Relaxed structures: YCuOS

Hydrostatic pressure was applied to YCuOS. The atoms and the lattice relaxed at each pressure.

YCuOS (Pmm2), at 5 GPa, relaxed in PBEsol (ABINIT):
{"group": "Pmm2", "cell": {"a": 3.76, "b": 4.211, "c": 4.001}, "sites": [["Cu", "1a", 0, 0, 0.5929], ["O", "1c", 0.5, 0, 0.3918], ["S", "1b", 0, 0.5, 0.8231], ["Y", "1d", 0.5, 0.5, 0.2995]]}

YCuOS (Pmm2), at 10 GPa, relaxed in PBEsol (ABINIT) (doubtful):
{"group": "Pmm2", "cell": {"a": 3.714, "b": 4.193, "c": 3.909}, "sites": [["Cu", "1a", 0, 0, 0.5948], ["O", "1c", 0.5, 0, 0.3897], ["S", "1b", 0, 0.5, 0.8223], ["Y", "1d", 0.5, 0.5, 0.3005]]}

YCuOS (Pmm2), at 15 GPa, relaxed in PBEsol (ABINIT) (doubtful):
{"group": "Pmm2", "cell": {"a": 3.677, "b": 4.177, "c": 3.83}, "sites": [["Cu", "1a", 0, 0, 0.5973], ["O", "1c", 0.5, 0, 0.3872], ["S", "1b", 0, 0.5, 0.8216], ["Y", "1d", 0.5, 0.5, 0.3012]]}

YCuOS (Pmm2), at 20 GPa, relaxed in PBEsol (ABINIT) (doubtful):
{"group": "Pmm2", "cell": {"a": 3.649, "b": 4.157, "c": 3.763}, "sites": [["Cu", "1a", 0, 0, 0.5995], ["O", "1c", 0.5, 0, 0.3845], ["S", "1b", 0, 0.5, 0.8216], ["Y", "1d", 0.5, 0.5, 0.3017]]}
